Relaxed structures from a DFT study of Si substituting for Co at the Σ11 (113)[1-10] symmetric tilt grain boundary in fluorite CoSi2

They can include metastable forms and reference structures, such as a clean host or a free molecule. Learned potentials proposed many of the starting structures, and made any amorphous part.

A periodic cell (Co59Si121), relaxed in r2SCAN with the first 26 atoms held:
180
Lattice="9.3966 6.233 0 -5.638 6.233 0 0 0 24.167" pbc="T T T"
Si -1.751 3.025 0.036
Si 1.753 2.995 0.038
Si 3.632 9.229 0.038
Si 0.128 9.258 0.036
Si -3.774 4.719 1.103
Si 3.744 4.719 1.103
Si 0.012 4.784 1.135
Si 1.891 11.017 1.135
Si -1.89 6.442 1.382
Si 5.627 6.442 1.382
Si 0.009 0.153 1.489
Si 1.889 6.386 1.489
Si 1.903 6.186 22.574
Si 3.783 12.419 22.574
Si -1.891 6.326 22.694
Si 5.626 6.326 22.694
Co -0.003 2.228 22.853
Co 1.876 8.461 22.853
Si -3.765 4.527 23.04
Si 3.752 4.527 23.04
Si -0.001 4.692 23.037
Si 1.878 10.925 23.037
Co -3.831 6.83 24.094
Co 3.687 6.83 24.094
Co 0.06 6.886 24.142
Co 7.578 6.886 24.142
Co 1.87 4.043 2.05
Co -1.873 4.107 2.027
Co 5.644 4.106 2.028
Co 3.748 10.277 2.052
Si 1.881 1.765 2.289
Si -0.004 8.03 2.28
Si 3.761 7.998 2.281
Si 7.517 8.03 2.284
Si -0.013 3.48 3.277
Si 3.767 3.48 3.261
Si 1.867 9.72 3.281
Si 5.646 9.718 3.267
Co -1.876 7.436 3.447
Co 5.64 7.438 3.446
Co -0.002 1.206 3.481
Co 1.876 7.445 3.472
Si -1.884 5.194 4.048
Si 1.875 5.188 4.041
Si 5.641 5.196 4.045
Si 3.757 11.421 4.044
Si -3.753 6.875 4.726
Si -0.007 6.879 4.729
Si 3.762 6.869 4.71
Si 7.508 6.882 4.732
Co -3.761 4.62 5.243
Co -0.007 4.621 5.24
Co 3.759 4.617 5.229
Co 1.876 10.862 5.253
Si -0.007 2.32 5.548
Si -1.884 8.548 5.538
Si 5.643 8.548 5.535
Si 1.875 8.557 5.536
Si -1.883 4.044 6.425
Si 1.878 4.029 6.406
Si 5.63 4.051 6.421
Si 3.757 10.284 6.421
Co 1.874 1.738 6.734
Co -0.005 7.99 6.74
Co 3.761 7.973 6.71
Co 7.511 7.981 6.748
Si -3.771 5.724 7.24
Si -0.01 5.731 7.218
Si 3.755 5.725 7.214
Si 7.524 5.729 7.245
Si -0.001 1.175 7.937
Si -1.884 7.414 7.933
Si 1.879 7.426 7.898
Si 5.628 7.414 7.943
Co 1.87 5.155 8.444
Co -1.882 5.17 8.481
Co 5.626 5.173 8.485
Co 3.756 11.392 8.504
Si -1.894 2.881 8.724
Si 1.875 2.874 8.715
Si 0.001 9.117 8.715
Si 3.77 9.083 8.656
Si 3.773 4.542 9.627
Si -0.038 4.556 9.623
Si -3.679 4.597 9.689
Si 1.805 10.842 9.66
Co -0.009 2.298 9.973
Co -1.882 8.504 9.969
Co 5.606 8.527 9.99
Co 1.916 8.554 9.978
Si 1.839 6.311 10.298
Si -0.013 0.037 10.499
Si -1.885 6.162 10.562
Si 5.667 6.153 10.559
Co 3.753 10.214 10.755
Si 1.88 1.591 10.909
Si 3.768 7.785 10.943
Si 0.011 7.94 10.931
Si 7.495 7.89 10.932
Si 1.91 4.75 12.038
Co -3.844 5.605 12.034
Co 7.607 5.636 12.031
Co -0.081 5.768 11.991
Si 0.079 3.233 12.059
Si 3.787 3.221 12.062
Co 3.932 5.671 12.053
Si 1.983 9.494 12.111
Si 5.536 9.473 12.107
Si 1.874 1.521 13.171
Si -0.006 7.83 13.183
Si 3.776 7.751 13.22
Si 7.53 7.784 13.174
Si -1.891 6.083 13.487
Si 5.688 6.079 13.535
Si 3.764 12.36 13.567
Si 1.854 6.231 13.812
Co 0.007 2.228 14.122
Co -1.892 8.428 14.122
Co 5.647 8.42 14.128
Co 1.893 8.457 14.142
Si -3.754 4.489 14.36
Si 1.886 10.743 14.378
Si -0.03 4.458 14.494
Si 3.786 4.452 14.488
Si -1.886 2.782 15.37
Si 1.881 2.772 15.384
Si 0.001 9.018 15.383
Si 3.779 9.022 15.385
Co -1.899 5.074 15.566
Co 5.656 5.064 15.589
Co 3.767 11.298 15.567
Co 1.877 5.052 15.653
Si 0.005 1.081 16.128
Si -1.881 7.314 16.142
Si 5.641 7.311 16.147
Si 1.885 7.327 16.194
Si -3.763 5.609 16.848
Si 7.532 5.624 16.83
Si -0.021 5.627 16.859
Si 3.777 5.614 16.882
Co 7.525 7.875 17.341
Co 1.88 1.626 17.352
Co -0.006 7.876 17.35
Co 3.768 7.873 17.357
Si -1.888 3.943 17.648
Si 3.767 10.177 17.646
Si 1.886 3.918 17.682
Si 5.637 3.942 17.663
Si 0.002 2.202 18.526
Si -1.882 8.43 18.54
Si 1.882 8.441 18.534
Si 5.649 8.431 18.537
Co -0.005 4.507 18.834
Co 1.886 10.749 18.824
Co -3.757 4.495 18.863
Co 3.764 4.492 18.879
Si -3.764 6.751 19.343
Si 0.006 6.753 19.343
Si 3.754 6.752 19.346
Si 7.526 6.759 19.336
Si 3.758 11.296 20.048
Si -1.876 5.063 20.054
Si 1.874 5.064 20.051
Si 5.651 5.066 20.055
Co 0.001 1.074 20.596
Co -1.876 7.296 20.599
Co 1.88 7.311 20.597
Co 5.642 7.299 20.597
Si 3.764 3.349 20.839
Si -0.009 3.388 20.771
Si 1.874 9.628 20.769
Si 5.645 9.587 20.831
Si 1.951 1.626 21.771
Si -0.08 7.881 21.791
Si 3.832 7.86 21.773
Si 7.438 7.881 21.789
Co 1.85 3.91 22.086
Co -1.855 3.962 22.1
Co 5.664 3.961 22.1
Co 3.729 10.143 22.084

A periodic cell (Co59Si121), relaxed in r2SCAN with the first 26 atoms held:
180
Lattice="9.3966 6.233 0 -5.638 6.233 0 0 0 24.167" pbc="T T T"
Si -1.751 3.025 0.036
Si 1.753 2.995 0.038
Si 3.632 9.229 0.038
Si 0.128 9.258 0.036
Si -3.774 4.719 1.103
Si 3.744 4.719 1.103
Si 0.012 4.784 1.135
Si 1.891 11.017 1.135
Si -1.89 6.442 1.382
Si 5.627 6.442 1.382
Si 0.009 0.153 1.489
Si 1.889 6.386 1.489
Si 1.903 6.186 22.574
Si 3.783 12.419 22.574
Si -1.891 6.326 22.694
Si 5.626 6.326 22.694
Co -0.003 2.228 22.853
Co 1.876 8.461 22.853
Si -3.765 4.527 23.04
Si 3.752 4.527 23.04
Si -0.001 4.692 23.037
Si 1.878 10.925 23.037
Co -3.831 6.83 24.094
Co 3.687 6.83 24.094
Co 0.06 6.886 24.142
Co 7.578 6.886 24.142
Co -1.871 4.108 2.032
Co 5.643 4.109 2.032
Co 1.87 4.043 2.051
Co 3.749 10.279 2.053
Si 1.884 1.764 2.289
Si 0.001 8.03 2.282
Si 3.764 8.001 2.287
Si 7.517 8.028 2.285
Si -0.011 3.482 3.286
Si 3.768 3.483 3.271
Si 1.868 9.725 3.284
Si 5.646 9.717 3.272
Co -0.002 1.206 3.48
Co -1.871 7.434 3.451
Co 1.879 7.443 3.483
Co 5.642 7.436 3.45
Si 1.88 5.193 4.027
Si -1.874 5.189 4.054
Si 5.638 5.194 4.052
Si 3.759 11.417 4.052
Si -3.752 6.858 4.708
Si -0.001 6.878 4.726
Si 3.768 6.876 4.708
Si 7.509 6.879 4.736
Co -3.75 4.614 5.255
Co 0.007 4.615 5.273
Co 3.754 4.615 5.263
Co 1.873 10.862 5.265
Si -0.017 2.294 5.544
Si -1.863 8.529 5.532
Si 5.649 8.544 5.541
Si 1.885 8.566 5.53
Si 1.882 3.947 6.335
Si -1.887 4.031 6.446
Si 5.645 4.039 6.442
Si 3.761 10.281 6.428
Co 1.883 1.708 6.722
Co 3.766 7.973 6.728
Co 0.006 7.985 6.76
Co 7.515 7.974 6.767
Si -0.075 5.749 7.209
Si 3.858 5.757 7.2
Si -3.758 5.697 7.259
Si 7.514 5.711 7.265
Si -0.018 1.146 7.944
Si 1.894 7.535 7.907
Si -1.871 7.399 7.953
Si 5.648 7.416 7.973
Co -1.851 5.171 8.542
Si 1.899 5.182 8.478
Co 3.758 11.386 8.515
Co 5.615 5.159 8.55
Si 1.88 2.658 8.681
Si -1.886 2.87 8.734
Si -0.006 9.095 8.746
Si 3.79 9.079 8.688
Si -3.694 4.594 9.69
Si 1.822 10.799 9.674
Si -0.264 4.549 9.923
Co 0.026 2.308 10.001
Si 4.046 4.515 9.952
Co -1.911 8.48 10.025
Co 1.904 8.452 10.006
Co 5.637 8.513 10.021
Si -0.022 0.031 10.504
Co 1.89 4.125 10.46
Si 5.709 6.176 10.643
Si -1.932 6.165 10.661
Co 3.752 10.213 10.774
Si 1.87 6.31 10.86
Si 1.855 1.579 10.998
Si 3.801 7.789 10.977
Si -0.017 7.909 10.973
Si 7.534 7.924 10.972
Co 7.595 5.654 12.025
Si 0.071 3.224 12.128
Si 3.651 3.196 12.131
Co -3.845 5.624 12.065
Co -0.001 5.623 12.07
Co 3.74 5.559 12.095
Si 2.009 9.485 12.129
Si 5.518 9.475 12.131
Si 1.855 1.496 13.244
Si 3.759 7.713 13.237
Si -0.006 7.79 13.209
Si 7.537 7.776 13.205
Si -1.898 6.063 13.515
Si 5.667 6.055 13.512
Si 1.867 6.115 13.616
Si 3.743 12.345 13.598
Co -1.897 8.393 14.138
Co 1.886 8.433 14.14
Co 5.638 8.389 14.127
Co 0.004 2.222 14.161
Si -3.763 4.461 14.391
Si -0.004 4.497 14.393
Si 3.753 4.463 14.396
Si 1.879 10.714 14.394
Si -1.893 2.775 15.378
Si 1.883 2.777 15.396
Si -0.008 9.005 15.376
Si 3.768 9.003 15.386
Co 5.635 5.047 15.558
Co -1.891 5.053 15.558
Co 1.879 5.051 15.591
Co 3.761 11.28 15.584
Si 5.636 7.291 16.149
Si 0 1.065 16.152
Si -1.884 7.292 16.157
Si 1.88 7.303 16.153
Si -0.01 5.612 16.824
Si 3.764 5.602 16.846
Si 7.512 5.609 16.824
Si -3.758 5.601 16.85
Co -0.003 7.863 17.346
Co 7.515 7.86 17.346
Co 1.88 1.625 17.358
Co 3.761 7.859 17.355
Si -1.887 3.933 17.646
Si 5.632 3.934 17.647
Si 1.882 3.929 17.656
Si 3.763 10.161 17.652
Si -0.003 2.199 18.526
Si -1.878 8.426 18.539
Si 1.878 8.432 18.525
Si 5.641 8.424 18.537
Co -0.003 4.508 18.821
Co 1.878 10.74 18.821
Co -3.757 4.489 18.862
Co 3.76 4.491 18.861
Si -3.767 6.745 19.344
Si 3.752 6.746 19.342
Si 7.524 6.749 19.34
Si 0.006 6.75 19.339
Si 1.873 5.06 20.045
Si 5.644 5.06 20.049
Si 3.753 11.292 20.045
Si -1.873 5.059 20.05
Co -0.001 1.073 20.596
Co -1.877 7.294 20.596
Co 1.879 7.305 20.595
Co 5.64 7.294 20.597
Si -0.008 3.389 20.766
Si 3.764 3.351 20.831
Si 1.872 9.623 20.766
Si 5.643 9.583 20.831
Si 1.951 1.624 21.771
Si -0.08 7.88 21.788
Si 3.83 7.859 21.769
Si 7.437 7.879 21.789
Co 1.85 3.909 22.084
Co -1.854 3.96 22.099
Co 5.662 3.961 22.098
Co 3.729 10.142 22.084

A slab (Co59Si121, net moment 1.2 μB), relaxed in r2SCAN with the first 26 atoms held:
180
Lattice="9.3966 6.233 0 -5.638 6.233 0 0 0 36.9" pbc="T T F"
Si 1.898 6.158 16.86
Si 3.777 12.391 16.86
Si -1.894 6.297 16.988
Si 5.623 6.297 16.988
Co -0.006 2.196 17.152
Co 1.874 8.429 17.152
Si -3.769 4.502 17.34
Si 3.748 4.502 17.34
Si -0.004 4.662 17.339
Si 1.875 10.895 17.339
Co -3.834 6.801 18.39
Co 3.683 6.801 18.39
Co 0.057 6.857 18.439
Co 7.574 6.857 18.439
Si -1.757 2.994 18.504
Si 1.75 2.966 18.503
Si 0.123 9.226 18.504
Si 3.63 9.199 18.503
Si -3.775 4.689 19.567
Si 3.742 4.689 19.567
Si 0.009 4.753 19.599
Si 1.889 10.986 19.599
Si -1.894 6.41 19.857
Si 5.624 6.41 19.857
Si 0.006 0.122 19.954
Si 1.886 6.355 19.954
Si -0.038 3.364 6.431
Si 1.909 9.331 6.396
Si 7.528 5.549 6.574
Co 0.041 5.608 6.85
Si 7.535 8.06 7.122
Si 1.789 1.855 7.216
Si 0.101 7.912 7.216
Si 3.674 7.932 7.275
Si 5.607 6.12 7.945
Si -1.784 6.135 7.989
Si 1.901 6.25 7.977
Si 3.828 12.38 7.998
Co -1.918 8.383 8.237
Co 5.637 8.369 8.285
Co -0.037 2.136 8.46
Co 1.886 8.515 8.584
Si -3.781 4.388 8.701
Si 3.767 4.39 8.697
Si 0.016 4.418 8.762
Si 1.9 10.729 8.831
Si -1.916 2.72 9.606
Si 1.88 2.723 9.606
Si -0.084 8.954 9.585
Si 3.832 8.975 9.627
Co -1.915 5.004 9.915
Co 1.922 4.999 9.913
Co 5.613 5.006 9.929
Co 3.788 11.242 9.981
Si -1.902 7.283 10.327
Si -0.004 1.033 10.428
Si 1.876 7.236 10.432
Si 5.635 7.28 10.352
Si -0.003 5.567 11.105
Si -3.75 5.573 11.178
Si 3.764 5.569 11.17
Si 7.508 5.581 11.155
Co 1.897 1.602 11.609
Co -0.035 7.816 11.588
Co 3.772 7.825 11.615
Co 7.492 7.826 11.608
Si 1.893 3.886 11.949
Si -1.895 3.877 11.956
Si 5.623 3.874 11.957
Si 3.772 10.108 11.982
Si -0.006 2.163 12.791
Si -1.881 8.396 12.826
Si 1.863 8.391 12.793
Si 5.637 8.396 12.826
Co -0.003 4.47 13.105
Co 1.872 10.695 13.129
Co -3.754 4.455 13.185
Co 3.756 4.454 13.176
Si -3.764 6.719 13.611
Si 0 6.719 13.605
Si 3.751 6.715 13.617
Si 7.519 6.717 13.616
Si -1.869 5.028 14.346
Si 1.866 5.026 14.337
Si 5.64 5.025 14.346
Si 3.748 11.263 14.342
Co -0.003 1.049 14.875
Co -1.879 7.262 14.886
Co 1.872 7.278 14.875
Co 5.636 7.261 14.885
Si 3.76 3.315 15.133
Si -0.009 3.359 15.056
Si 5.643 9.546 15.137
Si 1.869 9.584 15.065
Si 1.947 1.595 16.057
Si 3.823 7.827 16.056
Si 7.436 7.849 16.076
Si -0.081 7.851 16.071
Co -1.855 3.929 16.398
Co 1.844 3.879 16.381
Co 5.66 3.929 16.4
Co 3.725 10.113 16.383
Co 1.869 4.016 20.518
Co -1.876 4.079 20.499
Co 5.641 4.078 20.499
Co 3.748 10.249 20.518
Si 1.879 1.738 20.759
Si -0.006 8 20.757
Si 3.758 7.971 20.759
Si 7.512 8 20.758
Si -0.013 3.453 21.745
Si 3.764 3.459 21.745
Si 1.866 9.686 21.745
Si 5.644 9.692 21.744
Co -0.003 1.18 21.95
Co -1.882 7.415 21.931
Co 1.875 7.413 21.95
Co 5.636 7.415 21.93
Si -1.888 5.171 22.521
Si 1.877 5.164 22.509
Si 5.63 5.171 22.52
Si 3.756 11.397 22.509
Si -3.758 6.849 23.203
Si 3.76 6.849 23.203
Si -0.007 6.861 23.221
Si 7.511 6.861 23.22
Co -3.765 4.593 23.724
Co -0.001 4.601 23.704
Co 3.752 4.593 23.724
Co 1.878 10.835 23.704
Si -0.01 2.302 24.013
Si -1.891 8.521 24.03
Si 1.87 8.535 24.013
Si 5.626 8.521 24.029
Si -1.874 4.027 24.89
Si 1.869 4.01 24.887
Si 5.643 4.027 24.89
Si 3.748 10.242 24.887
Co 1.844 1.705 25.225
Co 3.723 7.938 25.224
Co 0.012 7.976 25.238
Co 7.529 7.976 25.238
Si -3.77 5.705 25.711
Si 0.033 5.729 25.675
Si 3.747 5.705 25.711
Si 7.55 5.728 25.675
Si -1.886 7.408 26.418
Si 5.631 7.408 26.418
Si -0.024 1.167 26.505
Si 1.855 7.4 26.505
Co 1.841 5.126 26.947
Co -1.815 5.177 26.904
Co 5.702 5.177 26.904
Co 3.721 11.359 26.946
Si 1.808 2.824 27.176
Si -1.876 2.875 27.232
Si 0.004 9.109 27.232
Si 3.688 9.057 27.175
Si -3.681 4.613 28.012
Si 3.836 4.613 28.012
Si -0.068 4.551 28.167
Si 1.812 10.784 28.167
Co -1.944 8.599 28.337
Co 5.573 8.599 28.337
Co -0.043 2.299 28.575
Co 1.837 8.532 28.575
Si 0.011 0.061 28.933
Si -1.862 6.331 28.938
Si 1.89 6.294 28.933
Si 5.656 6.331 28.938
Co 1.912 3.968 29.23
Co 3.792 10.201 29.229
Si 3.79 7.928 29.65
Si -0.124 8.047 29.569
Si 7.393 8.047 29.569
Si 1.911 1.695 29.65
Co -3.761 5.688 29.964
Co 3.756 5.688 29.964
Si 3.923 3.505 30.415
Si 5.802 9.738 30.415

A slab (Co59Si121, net moment 1.2 μB), relaxed in r2SCAN with the first 26 atoms held:
180
Lattice="9.3966 6.233 0 -5.638 6.233 0 0 0 36.9" pbc="T T F"
Si 1.898 6.158 16.86
Si 3.777 12.391 16.86
Si -1.894 6.297 16.988
Si 5.623 6.297 16.988
Co -0.006 2.196 17.152
Co 1.874 8.429 17.152
Si -3.769 4.502 17.34
Si 3.748 4.502 17.34
Si -0.004 4.662 17.339
Si 1.875 10.895 17.339
Co -3.834 6.801 18.39
Co 3.683 6.801 18.39
Co 0.057 6.857 18.439
Co 7.574 6.857 18.439
Si -1.757 2.994 18.504
Si 1.75 2.966 18.503
Si 0.123 9.226 18.504
Si 3.63 9.199 18.503
Si -3.775 4.689 19.567
Si 3.742 4.689 19.567
Si 0.009 4.753 19.599
Si 1.889 10.986 19.599
Si -1.894 6.41 19.857
Si 5.624 6.41 19.857
Si 0.006 0.122 19.954
Si 1.886 6.355 19.954
Si -0.046 3.308 6.502
Si 1.833 9.541 6.502
Co 0.043 5.592 6.836
Co 7.56 5.592 6.836
Si 0.107 7.9 7.225
Si 7.625 7.9 7.226
Si 1.733 1.738 7.258
Si 3.613 7.971 7.258
Si -1.783 6.137 7.972
Si 5.734 6.137 7.972
Si -5.604 6.227 7.971
Si 1.913 6.227 7.971
Co -1.922 8.365 8.243
Co 5.595 8.365 8.243
Co -0.018 2.237 8.615
Co 1.861 8.469 8.614
Si -3.781 4.382 8.698
Si 3.736 4.382 8.698
Si 0.026 4.477 8.77
Si 1.905 10.71 8.771
Si -1.976 2.722 9.588
Si 1.93 2.734 9.623
Si -0.096 8.955 9.588
Si 3.809 8.967 9.623
Co -1.923 5.003 9.905
Co 1.917 5.003 9.946
Co 5.594 5.003 9.905
Co 3.797 11.236 9.946
Si -1.897 7.275 10.334
Si 5.621 7.275 10.334
Si -0.006 0.995 10.457
Si 1.873 7.229 10.456
Si -0.017 5.571 11.12
Si 7.501 5.571 11.12
Si -3.75 5.572 11.176
Si 3.767 5.572 11.176
Co 1.9 1.593 11.616
Co -0.039 7.818 11.598
Co 3.779 7.826 11.616
Co 7.478 7.818 11.598
Si -1.896 3.873 11.955
Si 1.89 3.88 11.966
Si 5.621 3.873 11.955
Si 3.769 10.113 11.966
Si -0.014 2.16 12.794
Si -1.883 8.397 12.834
Si 1.866 8.393 12.794
Si 5.634 8.397 12.834
Co -0.008 4.467 13.11
Co 1.871 10.7 13.11
Co -3.758 4.452 13.176
Co 3.759 4.452 13.176
Si -3.767 6.714 13.621
Si 0 6.715 13.613
Si 3.75 6.714 13.621
Si 7.517 6.715 13.613
Si -1.875 5.024 14.346
Si 1.865 5.026 14.338
Si 5.642 5.024 14.346
Si 3.744 11.259 14.338
Co -0.007 1.048 14.874
Co -1.88 7.261 14.885
Co 1.872 7.281 14.874
Co 5.637 7.261 14.885
Si 3.762 3.315 15.135
Si -0.011 3.358 15.059
Si 5.642 9.548 15.135
Si 1.868 9.591 15.059
Si 1.945 1.595 16.057
Si 3.825 7.829 16.057
Si -0.081 7.85 16.075
Si 7.436 7.85 16.075
Co -1.856 3.93 16.399
Co 1.845 3.88 16.38
Co 5.661 3.929 16.399
Co 3.724 10.113 16.38
Co 1.867 4.014 20.515
Co -1.877 4.078 20.497
Co 5.641 4.077 20.496
Co 3.75 10.249 20.517
Si 1.877 1.736 20.762
Si -0.007 8 20.76
Si 3.76 7.971 20.762
Si 7.514 8.001 20.76
Si -0.016 3.448 21.745
Si 3.764 3.45 21.733
Si 1.868 9.684 21.743
Si 5.645 9.694 21.748
Co -1.884 7.41 21.93
Co 5.641 7.416 21.936
Co -0.003 1.178 21.956
Co 1.876 7.412 21.951
Si -1.888 5.167 22.521
Si 1.873 5.162 22.506
Si 5.635 5.173 22.515
Si 3.762 11.395 22.511
Si -3.757 6.849 23.217
Si -0.009 6.855 23.218
Si 3.762 6.85 23.204
Si 7.514 6.863 23.234
Co -3.76 4.595 23.73
Co -0.005 4.593 23.699
Co 3.751 4.587 23.699
Co 1.885 10.834 23.698
Si -0.01 2.295 24.027
Si -1.897 8.518 24.032
Si 1.871 8.535 24.015
Si 5.635 8.524 24.037
Si -1.872 4.018 24.898
Si 1.869 3.998 24.875
Si 5.644 4.012 24.863
Si 3.751 10.248 24.895
Co 1.848 1.702 25.246
Co 0.002 7.967 25.231
Co 3.734 7.954 25.227
Co 7.529 7.973 25.265
Si -3.771 5.696 25.728
Si 0.01 5.719 25.671
Si 3.747 5.719 25.656
Si 7.558 5.714 25.678
Si -1.884 7.392 26.441
Si 5.63 7.41 26.433
Si -0.018 1.164 26.533
Si 1.859 7.408 26.471
Co -1.83 5.14 26.922
Co 1.842 5.135 26.905
Co 5.69 5.161 26.86
Co 3.73 11.35 26.962
Si 1.81 2.824 27.21
Si 0.026 9.102 27.219
Si 3.716 9.052 27.191
Si -1.901 2.85 27.27
Si 3.832 4.557 27.866
Si -3.685 4.558 28.05
Si -0.029 4.538 28.143
Si 1.805 10.775 28.174
Co -1.919 8.614 28.36
Co 5.538 8.48 28.468
Co -0.021 2.314 28.62
Co 1.86 8.514 28.575
Si 0.035 0.058 28.942
Si 5.656 6.241 28.867
Si -1.869 6.328 28.915
Si 1.741 6.333 28.86
Co 2.099 4.15 29.226
Co 3.786 10.195 29.25
Si -0.117 8.059 29.542
Si 7.43 8.112 29.612
Si 1.941 1.746 29.731
Si 3.703 7.918 29.745
Co -3.745 5.691 29.978
Si 3.787 5.504 30.28
Si 5.775 9.754 30.473
Si 3.708 3.073 30.759

A slab (Co59Si121, net moment 0.7 μB), relaxed in r2SCAN with the first 26 atoms held:
180
Lattice="9.3966 6.233 0 -5.638 6.233 0 0 0 36.9" pbc="T T F"
Si 1.898 6.158 16.86
Si 3.777 12.391 16.86
Si -1.894 6.297 16.988
Si 5.623 6.297 16.988
Co -0.006 2.196 17.152
Co 1.874 8.429 17.152
Si -3.769 4.502 17.34
Si 3.748 4.502 17.34
Si -0.004 4.662 17.339
Si 1.875 10.895 17.339
Co -3.834 6.801 18.39
Co 3.683 6.801 18.39
Co 0.057 6.857 18.439
Co 7.574 6.857 18.439
Si -1.757 2.994 18.504
Si 1.75 2.966 18.503
Si 0.123 9.226 18.504
Si 3.63 9.199 18.503
Si -3.775 4.689 19.567
Si 3.742 4.689 19.567
Si 0.009 4.753 19.599
Si 1.889 10.986 19.599
Si -1.894 6.41 19.857
Si 5.624 6.41 19.857
Si 0.006 0.122 19.954
Si 1.886 6.355 19.954
Si -0.052 3.259 6.504
Si 3.676 5.617 6.469
Si 1.872 9.517 6.505
Co 0.05 5.544 6.807
Co 7.55 5.563 6.814
Si 1.738 1.68 7.25
Si 0.107 7.861 7.195
Si 7.557 7.86 7.24
Si 3.703 7.957 7.213
Si -1.764 6.127 7.948
Si 5.65 6.138 7.913
Si 1.863 6.187 8.02
Si 3.76 12.41 7.96
Co -1.911 8.353 8.225
Co 5.613 8.414 8.327
Co 1.889 8.411 8.55
Co -0.031 2.188 8.581
Si -3.788 4.403 8.731
Si 3.737 4.415 8.67
Si 0.029 4.44 8.769
Si 1.862 10.686 8.764
Si -0.069 8.967 9.549
Si -1.947 2.724 9.614
Si 1.923 2.732 9.588
Si 3.781 8.945 9.645
Co -1.908 5.02 9.896
Co 5.587 5.009 9.911
Co 3.765 11.226 9.944
Co 1.903 4.991 9.97
Si -1.888 7.289 10.316
Si 5.619 7.273 10.345
Si -0.014 0.989 10.454
Si 1.893 7.243 10.458
Si -0.017 5.581 11.124
Si 7.484 5.571 11.119
Si -3.759 5.565 11.156
Si 3.76 5.575 11.181
Co 1.9 1.592 11.6
Co -0.034 7.834 11.582
Co 3.78 7.824 11.649
Co 7.485 7.815 11.617
Si -1.896 3.878 11.948
Si 5.618 3.883 11.946
Si 1.893 3.869 11.977
Si 3.763 10.107 11.964
Si -0.007 2.159 12.792
Si -1.882 8.398 12.819
Si 1.863 8.396 12.794
Si 5.638 8.396 12.837
Co -0.012 4.464 13.11
Co 1.872 10.699 13.116
Co 3.759 4.449 13.186
Co -3.759 4.458 13.17
Si -3.765 6.718 13.61
Si -0.002 6.718 13.597
Si 3.751 6.709 13.632
Si 7.517 6.714 13.623
Si -1.877 5.024 14.344
Si 1.861 5.025 14.337
Si 5.643 5.024 14.346
Si 3.746 11.258 14.339
Co -0.001 1.047 14.874
Co -1.879 7.261 14.876
Co 1.865 7.28 14.876
Co 5.639 7.262 14.893
Si 3.763 3.311 15.137
Si -0.01 3.356 15.058
Si 1.869 9.589 15.06
Si 5.641 9.551 15.132
Si 1.947 1.594 16.057
Si -0.084 7.85 16.075
Si 3.823 7.829 16.057
Si 7.438 7.851 16.078
Co -1.855 3.93 16.398
Co 1.845 3.879 16.381
Co 5.66 3.928 16.401
Co 3.724 10.114 16.381
Co 1.869 4.017 20.518
Co -1.876 4.077 20.499
Co 5.64 4.078 20.5
Co 3.748 10.25 20.517
Si 1.877 1.738 20.763
Si -0.006 8 20.758
Si 3.76 7.971 20.758
Si 7.512 7.999 20.759
Si -0.013 3.452 21.746
Si 3.763 3.461 21.746
Si 1.868 9.688 21.747
Si 5.643 9.691 21.742
Co -1.881 7.416 21.932
Co 1.878 7.413 21.946
Co 5.636 7.414 21.93
Co -0.004 1.179 21.952
Si -1.888 5.171 22.518
Si 1.88 5.162 22.513
Si 5.631 5.171 22.522
Si 3.753 11.396 22.51
Si 3.761 6.847 23.204
Si -3.758 6.853 23.214
Si -0.004 6.856 23.212
Si 7.509 6.859 23.22
Co -3.768 4.593 23.718
Co 0.002 4.597 23.702
Co 3.755 4.596 23.728
Co 1.875 10.835 23.711
Si -0.011 2.299 24.017
Si -1.893 8.526 24.029
Si 1.878 8.536 24.005
Si 5.628 8.52 24.028
Si -1.875 4.011 24.872
Si 1.871 4.006 24.896
Si 5.64 4.032 24.899
Si 3.748 10.244 24.887
Co 1.839 1.721 25.239
Co 3.728 7.936 25.222
Co 0.023 7.977 25.221
Co 7.526 7.964 25.242
Si -3.779 5.711 25.701
Si 0.025 5.726 25.675
Si 3.752 5.697 25.726
Si 7.536 5.72 25.691
Si -1.884 7.371 26.369
Si 5.628 7.407 26.43
Si -0.017 1.169 26.506
Si 1.862 7.41 26.499
Co -1.828 5.146 26.869
Co 1.844 5.14 26.941
Co 5.679 5.172 26.937
Co 3.721 11.358 26.946
Si -1.871 2.869 27.234
Si 0.044 9.111 27.217
Si 3.697 9.062 27.169
Si 1.804 2.852 27.259
Si -3.677 4.648 28.02
Si -0.021 4.527 28.139
Si 3.772 4.562 28.075
Co -1.881 8.546 28.249
Si 1.81 10.783 28.174
Co 5.572 8.63 28.34
Co -0.055 2.275 28.58
Co 1.874 8.533 28.579
Si 0.041 0.058 28.93
Si -1.825 6.307 28.913
Si 1.964 6.281 28.867
Si 5.641 6.369 28.906
Co 3.789 10.209 29.233
Si 1.985 1.792 29.608
Si -0.109 8.092 29.561
Si 7.388 8.057 29.579
Si 3.789 7.93 29.686
Co -3.73 5.727 29.964
Co 3.787 5.677 30.02
Si 3.727 3.405 30.362
Si 5.819 9.773 30.393
